Relaxed structures from a DFT study of HF adsorbed on Al/Ir-terminated IrAl(110)

They can include metastable forms and reference structures, such as a clean host or a free molecule. Learned potentials proposed many of the starting structures, and made any amorphous part.

A slab (Al32FHIr32), relaxed in rev-vdW-DF2 with the first 32 atoms held:
66
Lattice="10.4141 0 0 -3.4714 9.8185 0 0 0 22.5" pbc="T T F"
Ir 0.868 1.227 6
Al 3.471 1.227 6
Ir 6.075 1.227 6
Al 8.678 1.227 6
Al 0 3.682 6
Ir 2.603 3.682 6
Al 5.207 3.682 6
Ir 7.81 3.682 6
Ir -0.868 6.136 6
Al 1.736 6.136 6
Ir 4.339 6.136 6
Al 6.943 6.136 6
Al -1.736 8.591 6
Ir 0.868 8.591 6
Al 3.471 8.591 6
Ir 6.075 8.591 6
Al 0 0 8.126
Ir 2.603 0 8.126
Al 5.207 0 8.126
Ir 7.81 0 8.126
Ir -0.868 2.455 8.126
Al 1.736 2.455 8.126
Ir 4.339 2.455 8.126
Al 6.943 2.455 8.126
Al -1.736 4.909 8.126
Ir 0.868 4.909 8.126
Al 3.471 4.909 8.126
Ir 6.075 4.909 8.126
Ir -2.603 7.364 8.126
Al 0 7.364 8.126
Ir 2.603 7.364 8.126
Al 5.207 7.364 8.126
Ir 0.866 1.226 10.199
Ir 6.073 1.229 10.195
Ir 2.604 3.683 10.198
Ir 7.81 3.683 10.198
Ir -0.868 6.137 10.194
Ir 4.339 6.136 10.2
Ir 0.867 8.59 10.196
Ir 6.076 8.592 10.199
Al 3.471 1.229 10.272
Al 8.681 1.226 10.277
Al 0.001 3.682 10.273
Al 5.208 3.683 10.277
Al 1.735 6.137 10.275
Al 6.942 6.136 10.272
Al -1.741 8.592 10.281
Al 3.472 8.591 10.272
Ir 2.601 0.007 12.269
Ir -0.862 2.454 12.278
Ir 4.339 2.454 12.276
Ir 0.867 4.909 12.275
Ir 6.08 4.913 12.277
Ir 2.602 7.367 12.276
Ir 7.807 7.369 12.289
Ir 4.339 9.816 12.271
Al 5.206 0 12.516
Al 1.733 2.455 12.522
Al 6.944 2.455 12.512
Al -1.732 4.92 12.527
Al 3.472 4.91 12.518
Al -0.009 7.361 12.518
Al 5.213 7.37 12.518
Al 10.398 0.018 12.668
H -2.825 8.497 14.447
F -3.234 9.329 14.78

A slab (Al32FHIr32), relaxed in rev-vdW-DF2 with the first 32 atoms held:
66
Lattice="10.4141 0 0 -3.4714 9.8185 0 0 0 22.5" pbc="T T F"
Ir 0.868 1.227 6
Al 3.471 1.227 6
Ir 6.075 1.227 6
Al 8.678 1.227 6
Al 0 3.682 6
Ir 2.603 3.682 6
Al 5.207 3.682 6
Ir 7.81 3.682 6
Ir -0.868 6.136 6
Al 1.736 6.136 6
Ir 4.339 6.136 6
Al 6.943 6.136 6
Al -1.736 8.591 6
Ir 0.868 8.591 6
Al 3.471 8.591 6
Ir 6.075 8.591 6
Al 0 0 8.126
Ir 2.603 0 8.126
Al 5.207 0 8.126
Ir 7.81 0 8.126
Ir -0.868 2.455 8.126
Al 1.736 2.455 8.126
Ir 4.339 2.455 8.126
Al 6.943 2.455 8.126
Al -1.736 4.909 8.126
Ir 0.868 4.909 8.126
Al 3.471 4.909 8.126
Ir 6.075 4.909 8.126
Ir -2.603 7.364 8.126
Al 0 7.364 8.126
Ir 2.603 7.364 8.126
Al 5.207 7.364 8.126
Ir 0.867 1.227 10.2
Ir 6.077 1.226 10.195
Ir 2.604 3.684 10.199
Ir 7.811 3.682 10.198
Ir -0.868 6.137 10.194
Ir 4.338 6.135 10.199
Ir 0.867 8.59 10.196
Ir 6.075 8.592 10.198
Al 3.471 1.228 10.271
Al 8.679 1.228 10.277
Al 0 3.681 10.273
Al 5.205 3.684 10.277
Al 1.738 6.132 10.281
Al 6.942 6.137 10.273
Al -1.736 8.591 10.275
Al 3.473 8.591 10.272
Ir 2.607 0 12.276
Ir 7.81 0 12.277
Ir -0.866 2.46 12.277
Ir 4.337 2.454 12.271
Ir 0.874 4.908 12.289
Ir 6.073 4.915 12.277
Ir -2.603 7.363 12.275
Ir 2.611 7.364 12.269
Al 0.001 0.001 12.518
Al 1.74 2.463 12.518
Al 6.942 2.457 12.511
Al -1.726 4.916 12.527
Al 0 7.355 12.518
Al 5.208 7.362 12.522
Al 1.736 9.817 12.516
Al 3.494 4.9 12.667
H 2.011 5.082 14.444
F 2.931 4.972 14.778

A slab (Al32FHIr32), relaxed in rev-vdW-DF2 with the first 32 atoms held:
66
Lattice="10.4141 0 0 -3.4714 9.8185 0 0 0 22.5" pbc="T T F"
Ir 0.868 1.227 6
Al 3.471 1.227 6
Ir 6.075 1.227 6
Al 8.678 1.227 6
Al 0 3.682 6
Ir 2.603 3.682 6
Al 5.207 3.682 6
Ir 7.81 3.682 6
Ir -0.868 6.136 6
Al 1.736 6.136 6
Ir 4.339 6.136 6
Al 6.943 6.136 6
Al -1.736 8.591 6
Ir 0.868 8.591 6
Al 3.471 8.591 6
Ir 6.075 8.591 6
Al 0 0 8.126
Ir 2.603 0 8.126
Al 5.207 0 8.126
Ir 7.81 0 8.126
Ir -0.868 2.455 8.126
Al 1.736 2.455 8.126
Ir 4.339 2.455 8.126
Al 6.943 2.455 8.126
Al -1.736 4.909 8.126
Ir 0.868 4.909 8.126
Al 3.471 4.909 8.126
Ir 6.075 4.909 8.126
Ir -2.603 7.364 8.126
Al 0 7.364 8.126
Ir 2.603 7.364 8.126
Al 5.207 7.364 8.126
Ir 0.868 1.227 10.199
Ir 6.074 1.228 10.197
Ir 2.605 3.681 10.197
Ir 7.81 3.682 10.198
Ir -0.868 6.136 10.197
Ir 4.34 6.137 10.198
Ir 0.867 8.591 10.199
Ir 6.074 8.591 10.197
Al 3.471 1.227 10.278
Al 8.678 1.228 10.276
Al 0 3.682 10.274
Al 5.207 3.683 10.276
Al 1.737 6.136 10.276
Al 6.943 6.137 10.275
Al -1.736 8.591 10.277
Al 3.472 8.591 10.274
Ir 7.807 0 12.276
Ir -0.867 2.458 12.277
Ir 4.34 2.455 12.277
Ir 0.869 4.905 12.276
Ir 6.078 4.913 12.276
Ir -2.598 7.371 12.284
Ir 2.607 7.366 12.277
Ir -0.871 9.815 12.281
Al 5.204 0 12.529
Al 10.404 0.002 12.524
Al 1.737 2.452 12.529
Al 6.944 2.456 12.523
Al -1.734 4.918 12.535
Al 3.472 4.911 12.523
Al 0.005 7.355 12.524
Al 5.214 7.369 12.535
H -1.95 8.289 14.589
F -1.87 8.404 15.531

A slab (Al32FHIr32), relaxed in rev-vdW-DF2 with the first 32 atoms held:
66
Lattice="10.4141 0 0 -3.4714 9.8185 0 0 0 22.5" pbc="T T F"
Ir 0.868 1.227 6
Al 3.471 1.227 6
Ir 6.075 1.227 6
Al 8.678 1.227 6
Al 0 3.682 6
Ir 2.603 3.682 6
Al 5.207 3.682 6
Ir 7.81 3.682 6
Ir -0.868 6.136 6
Al 1.736 6.136 6
Ir 4.339 6.136 6
Al 6.943 6.136 6
Al -1.736 8.591 6
Ir 0.868 8.591 6
Al 3.471 8.591 6
Ir 6.075 8.591 6
Al 0 0 8.126
Ir 2.603 0 8.126
Al 5.207 0 8.126
Ir 7.81 0 8.126
Ir -0.868 2.455 8.126
Al 1.736 2.455 8.126
Ir 4.339 2.455 8.126
Al 6.943 2.455 8.126
Al -1.736 4.909 8.126
Ir 0.868 4.909 8.126
Al 3.471 4.909 8.126
Ir 6.075 4.909 8.126
Ir -2.603 7.364 8.126
Al 0 7.364 8.126
Ir 2.603 7.364 8.126
Al 5.207 7.364 8.126
Ir 0.867 1.228 10.197
Ir 6.075 1.227 10.198
Ir 2.604 3.682 10.198
Ir 7.812 3.681 10.197
Ir -0.868 6.137 10.199
Ir 4.34 6.137 10.197
Ir 0.868 8.592 10.197
Ir 6.074 8.591 10.198
Al 3.471 1.227 10.274
Al 8.678 1.227 10.276
Al 0 3.683 10.278
Al 5.208 3.681 10.277
Al 1.736 6.136 10.276
Al 6.943 6.136 10.274
Al -1.737 8.592 10.277
Al 3.471 8.591 10.275
Ir 2.603 0.004 12.276
Ir 4.338 2.451 12.277
Ir 9.545 2.454 12.278
Ir 0.871 4.914 12.281
Ir 6.079 4.91 12.276
Ir 2.598 7.356 12.284
Ir 7.807 7.362 12.277
Ir 4.336 9.815 12.276
Al 1.734 2.458 12.529
Al 6.941 2.453 12.523
Al -1.732 4.909 12.529
Al 3.481 4.907 12.524
Al -0.005 7.372 12.524
Al 5.199 7.359 12.535
Al 1.734 9.81 12.535
Al 6.942 9.816 12.523
H 1.938 6.446 14.585
F 1.851 6.359 15.529

A slab (Al32FHIr32), relaxed in rev-vdW-DF2 with the first 32 atoms held:
66
Lattice="10.4141 0 0 -3.4714 9.8185 0 0 0 22.5" pbc="T T F"
Ir 0.868 1.227 6
Al 3.471 1.227 6
Ir 6.075 1.227 6
Al 8.678 1.227 6
Al 0 3.682 6
Ir 2.603 3.682 6
Al 5.207 3.682 6
Ir 7.81 3.682 6
Ir -0.868 6.136 6
Al 1.736 6.136 6
Ir 4.339 6.136 6
Al 6.943 6.136 6
Al -1.736 8.591 6
Ir 0.868 8.591 6
Al 3.471 8.591 6
Ir 6.075 8.591 6
Al 0 0 8.126
Ir 2.603 0 8.126
Al 5.207 0 8.126
Ir 7.81 0 8.126
Ir -0.868 2.455 8.126
Al 1.736 2.455 8.126
Ir 4.339 2.455 8.126
Al 6.943 2.455 8.126
Al -1.736 4.909 8.126
Ir 0.868 4.909 8.126
Al 3.471 4.909 8.126
Ir 6.075 4.909 8.126
Ir -2.603 7.364 8.126
Al 0 7.364 8.126
Ir 2.603 7.364 8.126
Al 5.207 7.364 8.126
Ir 0.868 1.227 10.198
Ir 6.076 1.227 10.198
Ir 2.603 3.682 10.198
Ir 7.81 3.682 10.198
Ir -0.868 6.136 10.198
Ir 4.338 6.137 10.197
Ir 0.869 8.59 10.197
Ir 6.074 8.592 10.198
Al 3.473 1.227 10.277
Al 8.679 1.229 10.277
Al 0 3.682 10.276
Al 5.207 3.682 10.274
Al 1.735 6.136 10.277
Al 6.941 6.138 10.277
Al -1.736 8.591 10.274
Al 3.471 8.591 10.276
Ir 7.812 0.003 12.277
Ir -0.862 2.463 12.284
Ir 4.344 2.456 12.276
Ir 0.863 4.903 12.282
Ir 6.07 4.908 12.276
Ir -2.604 7.369 12.276
Ir 2.603 7.363 12.277
Ir -0.867 9.814 12.276
Al 0.001 0.007 12.534
Al 5.207 0.001 12.523
Al 1.745 2.447 12.521
Al 6.949 2.458 12.533
Al 3.466 4.908 12.531
Al 8.668 4.915 12.521
Al 0 7.359 12.53
Al 5.208 7.364 12.523
H -0.022 3.597 14.563
F 0.053 3.61 15.512
